Relaxed structures: amorphous Sn80In12Si8 oxide

A learned potential made each cell by melting and quenching, and DFT then relaxed it at 0 K.

A cell of the glass, with its volume free (In4O66Si3Sn27), relaxed in r2SCAN+rVV10:
100
Lattice="10.9204 0 0 0 10.9204 0 0 0 10.9204" pbc="T T T"
O 9.754 3.567 0.207
O 1.877 3.766 0.243
Sn 3.962 4.183 0.19
O 9.06 8.594 0.248
Si 6.111 1.69 0.301
O 0.41 1.461 0.685
Sn 4.669 7.397 0.715
O 3.398 0.434 0.814
O 3.042 8.584 0.846
O 5.764 9.158 0.947
O 3.378 5.846 1.118
O 0.45 9.372 1.1
Sn 1.378 5.55 1.285
O 8.505 0.106 1.395
O 10.244 5.778 1.462
O 7.746 4.479 1.677
Sn 7.603 9.312 1.747
In 2.135 1.905 1.788
Sn 10.148 7.736 1.828
O 5.845 1.512 1.901
Sn 10.328 0.333 2.023
O 3.722 3.242 2.052
Sn 4.775 10.613 2.137
Sn 9.675 3.989 2.234
O 5.617 6.823 2.28
O 1.125 7.245 2.466
O 8.218 7.525 2.509
Sn 1.9 9.144 2.522
O 1.003 4.144 2.791
O 1.243 0.299 2.906
O 9.921 2.202 3.136
Sn 7.089 5.843 3.077
O 9.919 9.343 3.17
O 6.485 10.148 3.219
O 3.732 9.322 3.316
Sn 4.843 2.678 3.632
O 3.877 0.886 3.675
O 5.764 4.457 3.831
O 8.823 5.032 3.917
O 8.788 0.348 4.457
O 2.969 6.322 4.464
O 1.42 9.142 4.504
Sn 1.708 4.625 4.705
O 0.23 6.085 4.842
O 3.462 3.681 4.854
O 6.362 6.665 4.903
O 6.131 1.89 4.962
Sn 6.906 0.006 5.063
Sn 9.803 1.905 5.233
Sn 9.993 9.574 5.191
Sn 3.312 10.317 5.154
Sn 4.644 5.489 5.264
O 0.198 3.46 5.482
O 5.334 9.795 5.62
Sn 9.696 4.948 5.745
O 7.987 9.134 5.686
Sn 1.552 7.466 5.797
O 10.796 0.348 5.974
O 8.565 3.257 6.048
O 3.097 8.682 6.337
Sn 6.437 8.05 6.354
O 10.807 8.356 6.482
O 2.626 0.539 6.56
O 1.979 5.604 6.678
O 5.3 4.379 6.792
O 7.521 0.771 6.92
In 6.6 2.738 6.953
O 4.764 6.866 7.005
O 9.621 5.893 7.411
O 7.137 6.638 7.745
In 0.974 0.442 7.823
O 5.173 1.194 8.123
Sn 3.945 8.415 8.15
O 5.913 9.129 8.063
O 2.114 7.568 8.418
O 10.368 1.609 8.531
Si 8.624 6.603 8.459
O 7.029 4.002 8.629
Sn 5.524 5.465 8.558
O 9.04 8.145 8.587
Sn 6.718 10.893 8.577
O 0.452 4.2 8.692
Sn 1.768 5.589 8.713
O 3.607 4.804 9.157
O 3.121 9.917 9.188
O 2.082 1.643 9.28
O 0.021 9.754 9.355
O 8.361 10.494 9.504
O 4.774 7.256 9.638
Sn 3.821 0.835 9.65
Si 9.4 9.296 9.654
Sn 0.309 2.675 9.942
O 8.525 5.974 9.926
In 1.568 8.665 10.221
O 5.826 0.263 10.447
O 4.807 2.486 10.531
Sn 7.823 4.233 10.531
O 1.104 6.548 10.477
O 5.801 5.083 10.683
O 7.476 2.298 10.754

A cell of the glass, with its volume free (In4O66Si3Sn27), relaxed in r2SCAN+rVV10:
100
Lattice="10.9327 0 0 0 10.9327 0 0 0 10.9327" pbc="T T T"
O 8.319 0.395 0.277
O 6.071 5.001 0.376
Sn 8.643 9.331 0.408
Sn 3.964 0.351 0.467
O 3.759 9.256 0.495
O 5.898 0.111 0.641
Sn 10.2 1.188 0.727
Sn 0.66 7.951 0.743
O 1.936 6.499 0.904
Sn 1.942 2.699 0.973
In 7.775 3.783 0.981
O 3.917 2.252 1.16
O 10.305 10.228 1.485
O 9.273 4.976 1.749
O 9.012 2.332 1.885
O 3.839 4.977 1.908
O 1.514 9.217 1.997
O 0.641 1.771 2.191
Si 2.387 5.577 2.153
O 7.323 7.066 2.151
O 1.426 4.252 2.276
In 5.646 5.753 2.305
O 10.326 7.732 2.334
O 8.106 9.523 2.324
O 3.926 10.727 2.591
O 4.971 7.814 2.693
Sn 3.272 8.797 2.658
O 6.481 3.813 2.762
In 10.39 3.537 2.976
Sn 8.995 6.422 3.089
O 2.399 6.654 3.389
Sn 6.703 8.627 3.407
Sn 10.054 9.538 3.353
O 3.728 2.423 3.856
O 10.492 5.487 4.047
Sn 4.826 0.805 4.079
O 6.446 10.53 4.093
O 7.413 5.724 4.38
O 8.863 8.143 4.428
O 9.405 0.115 4.645
Sn 7.062 3.662 4.644
O 3.01 8.774 4.651
O 9.013 3.476 4.878
O 0.324 9.023 4.999
O 6.351 1.847 5.115
O 1.359 0.85 5.175
Sn 2.451 2.634 5.312
O 6.248 8.206 5.26
O 0.458 3.156 5.387
O 2.931 4.622 5.431
Sn 2.633 6.789 5.368
O 3.777 0.25 5.707
Sn 7.59 0.235 5.76
Sn 10.272 4.862 5.913
Sn 2.017 9.988 6.001
Sn 10.534 1.289 6.135
Sn 6.595 6.51 6.104
O 6.143 4.494 6.263
O 0.764 6.361 6.258
O 4.434 6.473 6.33
Sn 9.799 8.368 6.281
O 8.845 6.423 6.688
O 8.72 1.495 6.836
O 8.251 9.48 6.937
O 5.958 10.626 6.906
O 3.717 2.594 6.994
O 2.398 8.173 6.955
Sn 4.176 4.601 7.111
O 0.201 10.495 7.173
Sn 4.4 0.716 7.67
O 10.224 4.482 7.893
O 2.635 10.736 7.908
O 0.849 2.158 7.95
O 6.573 7.285 7.977
O 2.396 5.157 8.087
O 10.537 7.901 8.097
Sn 1.498 6.992 8.269
Sn 6.672 9.346 8.373
O 5.229 4.668 8.815
Sn 9.528 6.283 8.833
Sn 1.056 0.399 8.949
O 4.667 9.376 8.949
O 6.99 0.243 9.084
Sn 0.955 3.9 9.078
O 4.486 1.402 9.531
O 0.417 5.887 9.67
Sn 6.233 6.25 9.716
O 2.147 8.27 9.737
O 8.082 5.494 9.798
O 10.41 0.046 9.98
Si 3.804 8.468 10
O 7.294 8.445 10.128
O 4.486 7.029 10.182
O 2.584 3.723 10.292
In 4.736 3.42 10.464
Si 6.897 0.868 10.553
O 6.782 2.493 10.608
O 9.933 7.971 10.599
O 0.126 2.887 10.696
O 2.045 0.757 10.774

A cell of the glass, with its volume free (In4O66Si2Sn28), relaxed in r2SCAN+rVV10:
100
Lattice="10.8195 0 0 0 10.8195 0 0 0 10.8195" pbc="T T T"
Sn 5.942 6.02 0.022
O 10.028 3.101 0.053
Sn 7.873 3.416 0.377
O 9.987 6.086 0.441
O 5.681 0.24 0.479
Si 7.282 0.603 0.643
O 0.775 0.075 0.708
O 1.798 8.066 0.719
O 3.575 3.02 0.812
O 1.56 5.102 0.85
O 4.062 6.012 0.866
Sn 9.836 9.902 1.148
O 4.354 8.915 1.184
Sn 2.65 10.259 1.231
O 6.291 4.414 1.319
O 7.058 7.196 1.36
Sn 10.791 4.298 1.605
O 7.624 10.035 1.614
O 7.788 1.794 1.764
O 8.769 4.399 1.862
Sn 3.156 7.394 2.018
Sn 8.814 6.502 2.117
Sn 6.097 8.853 2.313
Si 3.566 2.665 2.376
O 3.327 1.001 2.465
O 9.779 8.292 2.459
O 10.023 0.023 2.922
O 2.387 9.286 2.944
O 10.582 2.826 3.026
O 10.586 5.76 3.044
O 2.333 3.399 3.17
O 4.901 7.334 3.163
O 4.888 3.02 3.278
Sn 6.304 4.373 3.448
Sn 8.961 1.676 3.504
O 7.718 5.767 3.686
O 5.21 10.113 3.665
O 2.489 6.603 3.863
O 7.445 8.458 3.907
Sn 9.253 9.338 4.163
O 7.581 2.95 4.333
Sn 3.278 10.585 4.255
O 8.065 0.151 4.482
O 1.518 0.721 4.562
Sn 1.107 2.797 4.601
Sn 0.626 6.413 4.675
Sn 4.216 7.18 5.026
O 5.517 5.552 5.103
O 9.684 7.373 5.191
In 7.453 6.886 5.412
O 3.136 8.882 5.421
In 6.304 10.423 5.429
O 10.065 1.948 5.473
O 0.927 4.63 5.546
O 4.43 0.765 5.648
O 10.655 9.654 5.621
O 5.726 8.349 5.999
Sn 7.835 2.803 6.368
O 8.425 4.712 6.39
Sn 0.56 0.597 6.473
O 1.87 2.296 6.456
O 1.094 7.049 6.562
O 5.869 3.209 6.746
O 7.348 0.913 6.845
O 3.433 4.217 6.827
O 8.063 8.608 6.805
Sn 3.918 2.247 6.891
O 3.666 6.74 6.971
Sn 10.076 8.413 7.18
In 5.223 5.094 7.384
Sn 2.726 8.558 7.38
O 2.042 10.442 7.376
Sn 1.76 5.169 7.467
O 6.884 6.371 7.521
Sn 6.351 8.345 8.01
O 9.845 10.31 7.989
O 8.92 2.569 8.209
O 10.612 4.742 8.166
Sn 8.658 5.436 8.221
O 4.432 9.205 8.264
O 0.512 1.307 8.473
Sn 8.278 0.638 8.644
O 9.648 7.085 8.602
O 1.084 8.448 8.589
O 4.42 1.674 8.658
O 6.716 10.181 8.858
Sn 0.043 3.031 9.093
O 1.99 3.595 9.053
O 2.079 6.157 9.249
O 4.834 4.903 9.469
In 0.901 10.369 9.455
Sn 4.831 10.803 9.51
O 6.096 7.652 9.802
O 7.646 4.93 9.856
O 7.142 1.866 10.162
Sn 0.535 7.147 10.233
O 2.957 10.599 10.153
O 10.247 8.839 10.395
Sn 3.085 4.587 10.483
O 8.775 0.25 10.627

A cell of the glass, with its volume free (In4O66Si3Sn27), relaxed in r2SCAN+rVV10:
100
Lattice="10.7967 0 0 0 10.7967 0 0 0 10.7967" pbc="T T T"
In 3.944 0.678 0.183
Sn 1.156 5.866 0.203
O 6.749 4.271 0.347
O 5.259 6.705 0.281
O 10.007 6.434 0.44
O 8.537 9.002 0.481
O 2.131 7.907 0.674
O 2.297 1.833 0.854
Sn 6.971 10.122 1.032
In 3.122 3.701 1.078
Sn 4.203 8.207 1.1
Sn 0.359 2.215 1.312
O 7.652 6.407 1.373
O 5.594 0.683 1.634
O 3.305 9.953 1.723
Sn 9.14 7.64 1.905
Sn 5.859 5.642 1.99
O 8.221 0.767 2.116
O 9.67 3.397 2.128
O 1.311 5.412 2.189
O 5.872 8.766 2.164
Sn 1.588 9.289 2.385
O 4.533 4.169 2.527
O 10.489 8.966 2.496
O 0.489 0.549 2.6
O 4.035 6.801 2.568
O 1.325 2.982 3.096
O 8.135 9.016 3.165
Si 5.319 0.78 3.256
O 3.819 1.362 3.283
Sn 8.163 2.69 3.269
O 6.991 4.363 3.372
Sn 9.468 10.533 3.377
O 9.588 6.37 3.466
Sn 0.095 4.646 3.572
O 6.44 6.628 3.738
O 6.204 2.074 3.809
O 1.517 7.749 3.867
Sn 1.99 1.346 4.126
Sn 6.37 8.59 4.152
O 1.937 10.128 4.349
O 5.84 10.482 4.287
Sn 4.899 3.506 4.396
Sn 3.197 6.806 4.366
O 9.032 1.36 4.491
O 9.21 4.051 4.623
Sn 8.042 5.783 4.657
O 4.503 8.284 4.995
O 4.267 5.321 5.094
O 3.25 2.681 5.281
O 1.222 4.958 5.325
O 10.069 10.001 5.312
O 7.746 7.877 5.522
O 0.755 1.742 5.688
Sn 0.897 8.843 5.701
O 5.883 3.703 6.212
O 2.449 7.413 6.288
Sn 9.628 0.954 6.425
O 10.452 7.201 6.491
Sn 1.822 3.25 6.592
O 8.003 5.587 6.668
O 7.6 1.04 6.797
O 3.418 10.523 6.803
Sn 4.196 8.684 6.958
O 9.526 2.836 7.131
Sn 4.796 5.143 7.141
Sn 1.163 6.03 7.264
O 5.377 6.984 7.309
Sn 8.54 7.553 7.317
In 7.67 3.575 7.394
O 2.897 4.848 7.439
O 1.082 9.392 7.569
O 5.982 9.358 7.769
O 0.607 4.195 7.924
O 2.333 1.964 8.019
Si 3.181 0.61 8.148
O 8.87 9.332 8.088
Sn 6.543 0.427 8.31
O 10.333 0.799 8.32
O 4.678 0.961 8.75
O 3.568 8.121 8.824
O 5.604 4.704 8.896
O 6.782 2.476 9.01
Sn 10.368 2.825 9.076
O 0.974 6.826 9.112
O 7.736 6.935 9.135
O 8.882 4.222 9.203
In 5.766 7.745 9.302
Sn 1.72 8.773 9.367
O 2.622 10.634 9.504
Sn 9.53 10.32 9.747
Si 5.882 3.478 9.946
O 7.573 0.155 10.004
Sn 8.297 5.54 10.487
O 0.3 9.471 10.544
O 2.962 5.263 10.639
O 5.301 9.486 10.597
O 10.011 1.458 10.655
O 4.675 2.747 10.718
O 0.505 3.78 10.689

A cell of the glass, with its volume free (In4O66Si3Sn27), relaxed in r2SCAN+rVV10:
100
Lattice="10.862 0 0 0 10.862 0 0 0 10.862" pbc="T T T"
Sn 2.031 5.535 0.261
O 5.24 0.597 0.414
O 5.373 3.385 0.36
O 10.063 9.07 0.411
Sn 3.224 0.055 0.458
Sn 5.516 5.486 0.546
O 0.047 1.273 0.751
O 2.273 7.426 0.853
Sn 5.918 9.369 1.009
Sn 10.839 3.271 1.332
O 8.889 3.36 1.273
O 3.685 5.028 1.316
O 2.703 1.462 1.774
O 0.629 5.206 1.826
O 5.335 7.426 1.816
O 1.998 9.802 1.774
O 8.02 7.378 1.942
In 4.186 2.88 1.975
O 7.422 10.013 2.28
O 6.4 4.954 2.356
Sn 0.966 0.482 2.498
Sn 9.342 8.789 2.474
O 4.719 9.974 2.549
Sn 7.498 3.284 2.612
In 3.235 8.196 2.603
O 0.2 7.741 2.717
O 6.038 1.936 2.819
O 0.488 2.446 3.077
Si 0.725 6.274 3.118
O 10.1 10.581 3.232
Sn 6.707 6.855 3.359
O 2.318 6.378 3.534
Sn 6.133 0.03 3.696
O 3.33 3.415 3.723
O 1.83 0.575 4.324
O 10.719 5.549 4.261
O 8.253 2.832 4.368
O 4.933 6.466 4.393
O 8.863 7.987 4.383
O 3.249 8.856 4.61
O 7.684 5.6 4.659
O 6.255 8.6 4.736
Sn 1.783 2.572 4.784
Sn 3.527 5.124 4.851
O 7.662 10.839 5.035
O 4.81 0.617 5.106
In 9.542 0.889 5.084
O 5.239 3.94 5.595
Sn 9.511 6.345 5.554
O 0.068 2.281 5.708
O 2.02 4.27 5.738
Sn 2.977 10.538 5.742
Sn 4.574 7.907 5.828
Sn 7.324 3.992 5.857
Sn 7.928 8.999 5.916
O 9.874 9.701 6.112
O 2.883 1.655 6.448
O 9.257 4.514 6.437
O 3.234 6.462 6.483
Sn 4.849 2.124 6.574
O 6.858 2.202 6.638
O 8.231 7.201 6.832
O 0.27 7.376 6.794
O 1.463 9.916 6.836
Si 0.167 9.047 7.047
O 4.197 9.508 7.011
O 9.248 1.414 7.24
Sn 10.339 3.141 7.455
O 5.715 7.52 7.453
O 7.69 9.733 7.777
O 7.129 4.622 7.943
O 0.98 4.394 7.96
Sn 1.79 6.282 7.968
Sn 7.558 0.857 8.076
O 5.515 0.723 8.224
O 4.321 3.164 8.266
O 0.751 1.906 8.572
Sn 7.035 6.551 8.579
O 10.595 9.273 8.668
O 2.433 7.997 8.815
In 4.48 8.528 8.902
Sn 2.352 3.198 8.958
O 9.389 3.64 9.178
Si 7.822 3.899 9.343
O 2.978 5.161 9.34
O 7.166 2.399 9.459
O 8.654 7.151 9.468
Sn 8.68 9.075 9.649
O 8.867 0.262 9.718
Sn 10.842 0.526 9.744
Sn 5.183 1.978 9.796
O 0.629 6.472 9.838
O 5.408 6.704 9.846
O 3.183 1.635 9.968
O 6.748 9.17 10.128
O 1.614 10.314 10.117
O 7.302 4.997 10.395
Sn 1.061 8.375 10.394
O 1.349 3.637 10.795
O 4.112 9.187 10.814

A cell of the glass, with its volume free (In4O66Si3Sn27), relaxed in r2SCAN+rVV10:
100
Lattice="10.8203 0 0 0 10.8203 0 0 0 10.8203" pbc="T T T"
O 1.544 6.967 0.034
O 10.321 1.008 0.238
Sn 5.826 1.66 0.194
O 1.084 2.93 0.408
Sn 1.676 4.918 0.402
O 7.035 6.125 0.361
Sn 5.352 4.944 0.481
O 7.303 0.376 0.789
O 6.328 3.328 0.991
O 3.566 8.898 0.97
O 7.008 8.534 1.248
O 3.431 4.701 1.339
O 1.976 0.676 1.602
O 9.536 3.136 1.58
O 4.955 0.788 1.889
O 9.603 7.154 1.897
Sn 0.233 1.739 2.048
O 5.408 6.114 2.231
Sn 7.375 6.809 2.298
Sn 6.265 10.108 2.286
O 0.912 5.443 2.355
Sn 3.14 8.666 2.845
Sn 3.309 1.541 2.924
Si 8.675 3.677 2.905
O 8.18 5.159 2.884
Si 0.096 6.801 2.855
O 0.974 8.206 2.866
O 7.564 2.579 3.232
O 4.545 3.175 3.226
O 1.546 2.608 3.308
Sn 4.036 5.217 3.336
O 10.169 0.532 3.398
O 4.966 9.247 3.447
O 2.476 10.312 3.843
O 7.514 10.441 3.841
O 9.871 3.451 4.048
O 3.29 7.05 4.015
O 7.109 7.529 4.204
In 0.376 9.793 4.347
Sn 0.866 4.259 4.44
O 10.577 6.238 4.386
In 8.5 1.397 4.549
O 2.791 4.548 4.673
O 5.76 4.927 4.667
O 3.894 1.419 4.866
Sn 5.143 3.066 5.21
O 9.541 8.891 5.417
Sn 7.602 9.199 5.389
O 6.609 1.89 5.729
O 1.168 8.35 5.681
Sn 3.095 10.712 5.837
Sn 6.375 6.439 5.876
O 1.158 0.301 5.952
Sn 2.819 7.31 6.121
O 0.924 3.275 6.258
Sn 10.381 7.169 6.328
O 3.839 8.999 6.268
O 9.301 1.643 6.433
O 1.385 5.896 6.402
O 4.441 6.149 6.439
O 8.274 6.586 6.474
O 6.269 8.403 6.601
O 7.394 10.673 6.888
O 4.248 3.522 6.992
O 7.368 3.963 7.142
Sn 0.319 1.541 7.246
O 4.289 0.44 7.397
Sn 7.593 2.018 7.534
O 10.099 5.555 7.639
Sn 0.946 4.551 7.857
Sn 5.801 9.99 7.912
O 2.959 7.144 8.249
O 0.095 8.046 8.151
Sn 8.174 5.4 8.281
O 6.256 6.292 8.317
O 2.099 1.645 8.374
Sn 4.285 5.526 8.379
O 10.513 10.789 8.436
Sn 4.089 2.222 8.472
O 10.682 2.99 8.589
O 6.031 1.406 8.89
Si 0.3 9.39 8.971
O 2.446 4.599 9.154
O 8.532 1.617 9.312
O 7.362 9.558 9.332
O 8.513 7.127 9.356
O 4.954 8.895 9.372
O 4.951 3.968 9.489
O 1.838 9.678 9.512
O 8.159 4.132 9.788
Sn 6.623 7.706 9.962
Sn 3.092 8.068 10.054
Sn 8.786 10.694 10.21
O 4.523 6.522 10.271
In 1.847 0.96 10.355
O 3.904 1.545 10.36
Sn 9.739 3.139 10.352
O 10.668 5.04 10.365
O 10.179 9.199 10.363
In 10.157 7.057 10.594
